Relaxed structures from a DFT study of these cases:
- C on Si's site in NiSi2 (Fm-3m)
- off-center C on Ni's site in NiSi2 (Fm-3m)
- interstitial C in NiSi2 (Fm-3m)

They can include metastable forms and reference structures, such as a clean host or a free molecule. Learned potentials proposed many of the starting structures, and made any amorphous part.

A periodic cell (CNi64Si128), relaxed in r2SCAN:
193
Lattice="0 10.7726 10.7726 10.7726 0 10.7726 10.7726 10.7726 0" pbc="T T T"
Ni 5.343 5.337 0.066
Si 1.345 1.341 1.345
Si 9.422 9.418 1.347
Si 6.715 6.715 1.36
Si 3.948 3.915 1.451
Ni 2.701 0.005 2.701
Ni 8.088 5.389 2.701
Ni 10.777 8.087 2.697
C 3.1 3.986 3.1
Si 1.451 3.915 3.948
Si 6.789 4.032 4.043
Si 6.723 6.745 4.029
Si 9.421 6.744 4.04
Si 4.008 6.781 4.008
Si 9.428 9.437 4.035
Si 12.123 9.435 4.043
Si 6.746 9.457 4.031
Si 9.447 12.145 4.024
Si 4.094 1.253 4.094
Si 12.138 12.133 4.052
Si 4.342 3.725 4.342
Ni 0.066 5.337 5.343
Ni 5.387 5.414 5.387
Ni 10.768 5.392 5.39
Ni 8.071 8.097 5.376
Ni 13.47 8.082 5.391
Ni 10.768 10.784 5.377
Ni 13.511 13.322 5.551
Si 6.749 1.329 6.749
Si 6.732 4.038 6.732
Si 9.422 4.045 6.737
Si 1.36 6.715 6.715
Si 4.029 6.745 6.723
Si 9.409 6.745 6.717
Si 12.113 6.741 6.73
Si 6.715 6.756 6.715
Si 6.728 9.438 6.728
Si 9.411 9.448 6.713
Si 12.119 9.434 6.726
Si 4.031 9.457 6.746
Si 6.728 12.137 6.728
Si 9.43 12.131 6.728
Si 9.454 14.808 6.714
Si 12.159 14.783 6.717
Si 4.043 4.032 6.789
Si 14.824 9.386 6.769
Si 14.864 12.025 6.807
Si 12.108 12.068 6.784
Ni 8.046 5.401 8.046
Ni 10.763 2.693 8.081
Ni 2.701 5.389 8.088
Ni 13.454 5.394 8.086
Ni 5.376 8.097 8.071
Ni 10.751 8.107 8.05
Ni 13.471 10.734 8.109
Ni 8.072 10.79 8.072
Ni 10.779 13.465 8.082
Ni 16.178 13.455 8.096
Ni 8.089 16.136 8.089
Ni 10.781 18.826 8.072
Si 9.428 1.339 9.428
Si 6.737 4.045 9.422
Si 9.384 4.047 9.384
Si 12.08 4.063 9.417
Si 4.04 6.744 9.421
Si 6.717 6.745 9.409
Si 9.367 6.776 9.367
Si 12.098 6.765 9.394
Si 1.347 9.418 9.422
Si 4.035 9.437 9.428
Si 6.713 9.448 9.411
Si 9.413 9.443 9.413
Si 12.094 9.44 9.409
Si 14.831 9.419 9.426
Si 17.511 9.407 9.437
Si 4.024 12.145 9.447
Si 6.728 12.131 9.43
Si 9.417 12.135 9.417
Si 12.125 12.114 9.422
Si 14.817 12.104 9.432
Si 17.521 12.107 9.432
Si 9.433 14.801 9.433
Si 12.123 14.81 9.423
Si 14.819 14.807 9.437
Si 9.428 17.491 9.428
Si 12.126 17.501 9.431
Si 14.8 6.716 9.461
Si 6.714 14.808 9.454
Ni 10.671 5.446 10.671
Ni 13.446 8.135 10.722
Ni 8.081 2.693 10.763
Ni 13.413 2.714 10.769
Ni 5.39 5.392 10.768
Ni 2.697 8.087 10.777
Ni 8.05 8.107 10.751
Ni 5.377 10.784 10.768
Ni 10.758 10.788 10.758
Ni 16.168 10.768 10.772
Ni 8.082 13.465 10.779
Ni 13.471 13.457 10.772
Ni 10.779 16.156 10.779
Ni 8.072 18.826 10.781
Ni 10.763 21.518 10.763
Si 12.029 4.16 12.029
Si 12 6.846 12
Si 9.417 4.063 12.08
Si 6.73 6.741 12.113
Si 9.394 6.765 12.098
Si 14.82 6.813 12.081
Si 4.043 9.435 12.123
Si 6.726 9.434 12.119
Si 9.409 9.44 12.094
Si 12.105 9.448 12.105
Si 14.811 9.427 12.106
Si 17.533 9.443 12.118
Si 4.052 12.133 12.138
Si 6.784 12.068 12.108
Si 9.422 12.114 12.125
Si 12.119 12.118 12.119
Si 14.818 12.113 12.122
Si 17.514 12.123 12.116
Si 20.214 12.125 12.101
Si 9.423 14.81 12.123
Si 12.121 14.807 12.121
Si 14.815 14.814 12.119
Si 17.509 14.815 12.113
Si 9.431 17.501 12.126
Si 12.122 17.508 12.122
Si 14.815 17.509 12.12
Si 12.124 20.208 12.124
Si 6.717 14.783 12.159
Ni 13.317 5.724 13.317
Ni 10.769 2.714 13.413
Ni 10.722 8.135 13.446
Ni 8.086 5.394 13.454
Ni 5.391 8.082 13.47
Ni 16.194 8.13 13.455
Ni 8.109 10.734 13.471
Ni 13.466 10.762 13.466
Ni 18.877 10.798 13.46
Ni 5.551 13.322 13.511
Ni 10.772 13.457 13.471
Ni 16.165 13.468 13.463
Ni 13.468 16.159 13.468
Si 9.461 6.716 14.8
Si 12.081 6.813 14.82
Si 6.769 9.386 14.824
Si 9.426 9.419 14.831
Si 12.106 9.427 14.811
Si 14.816 9.419 14.816
Si 9.432 12.104 14.817
Si 12.122 12.113 14.818
Si 14.811 12.121 14.811
Si 17.514 12.124 14.81
Si 9.437 14.807 14.819
Si 12.119 14.814 14.815
Si 14.816 14.81 14.816
Si 17.517 14.817 14.809
Si 20.217 14.811 14.788
Si 12.12 17.509 14.815
Si 14.817 17.502 14.817
Si 17.513 17.497 14.814
Si 14.823 20.186 14.823
Si 6.807 12.025 14.864
Ni 13.455 8.13 16.194
Ni 10.772 10.768 16.168
Ni 16.156 10.781 16.156
Ni 8.096 13.455 16.178
Ni 13.463 13.468 16.165
Ni 18.858 13.471 16.152
Ni 16.162 16.156 16.162
Ni 18.887 18.806 16.17
Ni 16.208 21.464 16.208
Si 9.437 9.407 17.511
Si 12.118 9.443 17.533
Si 9.432 12.107 17.521
Si 12.116 12.123 17.514
Si 14.81 12.124 17.514
Si 12.113 14.815 17.509
Si 14.809 14.817 17.517
Si 17.51 14.805 17.51
Si 14.814 17.497 17.513
Si 17.52 17.482 17.52
Si 20.232 17.455 17.499
Si 17.539 20.134 17.539
Ni 13.46 10.798 18.877
Ni 16.152 13.471 18.858
Ni 16.17 18.806 18.887
Ni 18.862 21.523 18.862
Si 12.101 12.125 20.214
Si 14.788 14.811 20.217
Si 17.499 17.455 20.232
Si 20.201 20.166 20.201

A periodic cell (CNi63Si128), relaxed in r2SCAN:
192
Lattice="0 10.7726 10.7726 10.7726 0 10.7726 10.7726 10.7726 0" pbc="T T T"
Ni 2.793 2.793 0.048
C 0.602 0.602 0.602
Si 9.359 9.359 1.229
Si 6.731 6.731 1.345
Si 4.103 4.103 1.39
Si 1.651 1.651 1.651
Ni 10.773 8.161 2.616
Ni 8.161 10.773 2.616
Ni 5.438 2.728 2.728
Ni 2.728 5.438 2.728
Ni 8.103 5.41 2.693
Ni 5.41 8.103 2.693
Ni 2.793 0.048 2.793
Ni 0.048 2.793 2.793
Si 6.748 6.748 4.044
Si 9.45 6.769 4.022
Si 9.442 9.442 4.04
Si 6.769 9.45 4.022
Si 12.129 9.464 4
Si 9.464 12.129 4
Si 4.103 1.39 4.103
Si 1.39 4.103 4.103
Si 4.063 4.063 4.063
Si 6.773 4.069 4.069
Si 4.069 6.773 4.069
Si 12.151 12.151 4.117
Ni 2.728 2.728 5.438
Ni 8.103 2.693 5.41
Ni 5.405 5.405 5.405
Ni 10.775 5.388 5.388
Ni 2.693 8.103 5.41
Ni 8.093 8.093 5.386
Ni 5.388 10.775 5.388
Ni 10.785 10.785 5.396
Si 6.731 1.345 6.731
Si 6.748 4.044 6.748
Si 1.345 6.731 6.731
Si 4.044 6.748 6.748
Si 6.75 6.75 6.75
Si 9.431 6.736 6.736
Si 12.116 6.731 6.731
Si 6.736 9.431 6.736
Si 9.434 9.434 6.732
Si 12.121 9.424 6.724
Si 14.795 9.418 6.711
Si 6.731 12.116 6.731
Si 9.424 12.121 6.724
Si 9.418 14.795 6.711
Si 9.45 4.022 6.769
Si 4.069 4.069 6.773
Si 4.022 9.45 6.769
Si 12.131 12.131 6.751
Si 14.836 12.121 6.752
Si 12.121 14.836 6.752
Ni 5.41 2.693 8.103
Ni 2.693 5.41 8.103
Ni 8.093 5.386 8.093
Ni 5.386 8.093 8.093
Ni 10.775 8.083 8.083
Ni 8.083 10.775 8.083
Ni 13.473 10.77 8.077
Ni 10.77 13.473 8.077
Ni 10.773 2.616 8.161
Ni 2.616 10.773 8.161
Si 9.359 1.229 9.359
Si 9.442 4.04 9.442
Si 6.736 6.736 9.431
Si 9.434 6.732 9.434
Si 12.121 6.724 9.424
Si 14.795 6.711 9.418
Si 1.229 9.359 9.359
Si 4.04 9.442 9.442
Si 6.732 9.434 9.434
Si 9.43 9.43 9.43
Si 12.123 9.425 9.425
Si 14.815 9.416 9.416
Si 17.467 9.386 9.386
Si 6.724 12.121 9.424
Si 9.425 12.123 9.425
Si 12.119 12.119 9.425
Si 14.815 12.118 9.428
Si 17.521 12.088 9.411
Si 6.711 14.795 9.418
Si 9.416 14.815 9.416
Si 12.118 14.815 9.428
Si 14.817 14.817 9.432
Si 9.386 17.467 9.386
Si 12.088 17.521 9.411
Si 6.769 4.022 9.45
Si 12.129 4 9.464
Si 4.022 6.769 9.45
Si 4 12.129 9.464
Ni 8.161 2.616 10.773
Ni 5.388 5.388 10.775
Ni 10.785 5.396 10.785
Ni 8.083 8.083 10.775
Ni 13.473 8.077 10.77
Ni 2.616 8.161 10.773
Ni 5.396 10.785 10.785
Ni 10.775 10.775 10.775
Ni 16.157 10.763 10.763
Ni 8.077 13.473 10.77
Ni 13.463 13.463 10.769
Ni 10.763 16.157 10.763
Si 20.429 12.027 12.027
Si 12.027 20.429 12.027
Si 9.464 4 12.129
Si 6.731 6.731 12.116
Si 9.424 6.724 12.121
Si 12.131 6.751 12.131
Si 14.836 6.752 12.121
Si 6.724 9.424 12.121
Si 9.425 9.425 12.123
Si 12.119 9.425 12.119
Si 14.815 9.428 12.118
Si 17.521 9.411 12.088
Si 4 9.464 12.129
Si 6.751 12.131 12.131
Si 9.425 12.119 12.119
Si 12.121 12.121 12.121
Si 14.817 12.11 12.11
Si 17.521 12.106 12.106
Si 6.752 14.836 12.121
Si 9.428 14.815 12.118
Si 12.11 14.817 12.11
Si 14.81 14.81 12.117
Si 17.531 14.765 12.098
Si 9.411 17.521 12.088
Si 12.106 17.521 12.106
Si 14.765 17.531 12.098
Si 12.151 4.117 12.151
Si 4.117 12.151 12.151
Ni 18.849 16.132 13.442
Ni 16.132 18.849 13.442
Ni 10.77 8.077 13.473
Ni 8.077 10.77 13.473
Ni 13.463 10.769 13.463
Ni 10.769 13.463 13.463
Ni 16.154 13.453 13.453
Ni 13.453 16.154 13.453
Si 9.418 6.711 14.795
Si 12.121 6.752 14.836
Si 6.711 9.418 14.795
Si 9.416 9.416 14.815
Si 12.118 9.428 14.815
Si 14.817 9.432 14.817
Si 6.752 12.121 14.836
Si 9.428 12.118 14.815
Si 12.11 12.11 14.817
Si 14.81 12.117 14.81
Si 17.531 12.098 14.765
Si 9.432 14.817 14.817
Si 12.117 14.81 14.81
Si 14.792 14.792 14.792
Si 17.5 14.795 14.795
Si 20.191 14.833 14.833
Si 12.098 17.531 14.765
Si 14.795 17.5 14.795
Si 17.474 17.474 14.769
Si 14.833 20.191 14.833
Ni 18.849 13.442 16.132
Ni 16.136 16.136 16.136
Ni 13.442 18.849 16.132
Ni 18.811 18.811 16.105
Ni 10.763 10.763 16.157
Ni 13.453 13.453 16.154
Ni 21.538 16.177 16.177
Ni 16.177 21.538 16.177
Si 9.386 9.386 17.467
Si 12.088 9.411 17.521
Si 9.411 12.088 17.521
Si 12.106 12.106 17.521
Si 14.765 12.098 17.531
Si 12.098 14.765 17.531
Si 14.795 14.795 17.5
Si 17.474 14.769 17.474
Si 14.769 17.474 17.474
Si 17.477 17.477 17.477
Si 20.144 17.479 17.479
Si 17.479 20.144 17.479
Ni 16.132 13.442 18.849
Ni 13.442 16.132 18.849
Ni 18.811 16.105 18.811
Ni 16.105 18.811 18.811
Ni 21.473 18.792 18.792
Ni 18.792 21.473 18.792
Si 17.479 17.479 20.144
Si 14.833 14.833 20.191
Si 20.279 20.279 20.279
Si 12.027 12.027 20.429
Ni 16.177 16.177 21.538
Ni 18.792 18.792 21.473

A periodic cell (CNi64Si127), relaxed in r2SCAN:
192
Lattice="0 10.7726 10.7726 10.7726 0 10.7726 10.7726 10.7726 0" pbc="T T T"
Ni 0.004 0.004 0.004
Ni 2.689 2.689 0.004
Ni 5.383 5.383 0.001
Ni 8.083 8.083 0.001
C 1.347 1.347 1.347
Si 4.026 4.026 1.348
Si 6.733 6.733 1.345
Si 9.44 9.44 1.348
Ni 2.689 0.004 2.689
Ni 0.004 2.689 2.689
Ni 5.387 2.695 2.695
Ni 2.695 5.387 2.695
Ni 8.079 5.387 2.692
Ni 5.387 8.079 2.692
Ni 10.771 8.079 2.695
Ni 8.079 10.771 2.695
Si 4.026 1.348 4.026
Si 1.348 4.026 4.026
Si 4.039 4.039 4.039
Si 6.732 4.039 4.039
Si 4.039 6.732 4.039
Si 6.733 6.733 4.039
Si 9.427 6.734 4.039
Si 6.734 9.427 4.039
Si 9.427 9.427 4.039
Si 12.118 9.44 4.026
Si 9.44 12.118 4.026
Si 12.119 12.119 3.999
Ni 5.383 0.001 5.383
Ni 2.695 2.695 5.387
Ni 8.079 2.692 5.387
Ni 0.001 5.383 5.383
Ni 5.386 5.386 5.386
Ni 10.773 5.387 5.387
Ni 2.692 8.079 5.387
Ni 8.08 8.08 5.386
Ni 13.464 8.083 5.383
Ni 5.387 10.773 5.387
Ni 10.771 10.771 5.387
Ni 8.083 13.464 5.383
Si 6.733 1.345 6.733
Si 4.039 4.039 6.732
Si 6.733 4.039 6.733
Si 9.427 4.039 6.734
Si 1.345 6.733 6.733
Si 4.039 6.733 6.733
Si 6.733 6.733 6.733
Si 9.426 6.733 6.733
Si 12.121 6.733 6.733
Si 4.039 9.427 6.734
Si 6.733 9.426 6.733
Si 9.427 9.427 6.732
Si 12.118 9.427 6.729
Si 14.812 9.426 6.729
Si 6.733 12.121 6.733
Si 9.427 12.118 6.729
Si 12.119 12.119 6.714
Si 14.812 12.121 6.729
Si 9.426 14.812 6.729
Si 12.121 14.812 6.729
Ni 8.083 0.001 8.083
Ni 5.387 2.692 8.079
Ni 10.771 2.695 8.079
Ni 2.692 5.387 8.079
Ni 8.08 5.386 8.08
Ni 13.464 5.383 8.083
Ni 0.001 8.083 8.083
Ni 5.386 8.08 8.08
Ni 10.773 8.079 8.079
Ni 16.159 8.08 8.08
Ni 2.695 10.771 8.079
Ni 8.079 10.773 8.079
Ni 13.464 10.774 8.075
Ni 5.383 13.464 8.083
Ni 10.774 13.464 8.075
Ni 8.08 16.159 8.08
Si 9.44 1.348 9.44
Si 6.734 4.039 9.427
Si 9.427 4.039 9.427
Si 12.118 4.026 9.44
Si 4.039 6.734 9.427
Si 6.733 6.733 9.426
Si 9.427 6.732 9.427
Si 12.118 6.729 9.427
Si 14.812 6.729 9.426
Si 1.348 9.44 9.44
Si 4.039 9.427 9.427
Si 6.732 9.427 9.427
Si 9.425 9.425 9.425
Si 12.12 9.425 9.425
Si 14.812 9.426 9.426
Si 17.51 9.426 9.426
Si 4.026 12.118 9.44
Si 6.729 12.118 9.427
Si 9.425 12.12 9.425
Si 12.119 12.119 9.422
Si 14.813 12.118 9.425
Si 17.51 12.121 9.427
Si 6.729 14.812 9.426
Si 9.426 14.812 9.426
Si 12.118 14.813 9.425
Si 14.813 14.813 9.425
Si 9.426 17.51 9.426
Si 12.121 17.51 9.427
Ni 8.079 2.695 10.771
Ni 5.387 5.387 10.773
Ni 10.771 5.387 10.771
Ni 2.695 8.079 10.771
Ni 8.079 8.079 10.773
Ni 13.464 8.075 10.774
Ni 5.387 10.771 10.771
Ni 10.773 10.773 10.773
Ni 16.164 10.774 10.774
Ni 8.075 13.464 10.774
Ni 13.465 13.465 10.773
Ni 10.774 16.164 10.774
Si 9.44 4.026 12.118
Si 12.119 3.999 12.119
Si 6.733 6.733 12.121
Si 9.427 6.729 12.118
Si 12.119 6.714 12.119
Si 14.812 6.729 12.121
Si 4.026 9.44 12.118
Si 6.729 9.427 12.118
Si 9.425 9.425 12.12
Si 12.119 9.422 12.119
Si 14.813 9.425 12.118
Si 17.51 9.427 12.121
Si 3.999 12.119 12.119
Si 6.714 12.119 12.119
Si 9.422 12.119 12.119
Si 12.119 12.119 12.119
Si 14.817 12.119 12.119
Si 17.524 12.119 12.119
Si 20.24 12.119 12.119
Si 6.729 14.812 12.121
Si 9.425 14.813 12.118
Si 12.119 14.817 12.119
Si 14.813 14.813 12.12
Si 17.51 14.812 12.118
Si 9.427 17.51 12.121
Si 12.119 17.524 12.119
Si 14.812 17.51 12.118
Si 12.119 20.24 12.119
Ni 8.083 5.383 13.464
Ni 5.383 8.083 13.464
Ni 10.774 8.075 13.464
Ni 8.075 10.774 13.464
Ni 13.465 10.773 13.465
Ni 10.773 13.465 13.465
Ni 16.164 13.464 13.464
Ni 13.464 16.164 13.464
Si 9.426 6.729 14.812
Si 12.121 6.729 14.812
Si 6.729 9.426 14.812
Si 9.426 9.426 14.812
Si 12.118 9.425 14.813
Si 14.813 9.425 14.813
Si 6.729 12.121 14.812
Si 9.425 12.118 14.813
Si 12.119 12.119 14.817
Si 14.813 12.12 14.813
Si 17.51 12.118 14.812
Si 9.425 14.813 14.813
Si 12.12 14.813 14.813
Si 14.812 14.812 14.812
Si 17.51 14.812 14.812
Si 20.211 14.8 14.8
Si 12.118 17.51 14.812
Si 14.812 17.51 14.812
Si 17.506 17.506 14.811
Si 14.8 20.211 14.8
Ni 8.08 8.08 16.159
Ni 10.774 10.774 16.164
Ni 13.464 13.464 16.164
Ni 16.159 16.159 16.159
Si 9.426 9.426 17.51
Si 12.121 9.427 17.51
Si 9.427 12.121 17.51
Si 12.119 12.119 17.524
Si 14.812 12.118 17.51
Si 12.118 14.812 17.51
Si 14.812 14.812 17.51
Si 17.506 14.811 17.506
Si 14.811 17.506 17.506
Si 17.506 17.506 17.506
Si 20.201 17.506 17.506
Si 17.506 20.201 17.506
Si 12.119 12.119 20.24
Si 14.8 14.8 20.211
Si 17.506 17.506 20.201
Si 20.211 20.211 20.211
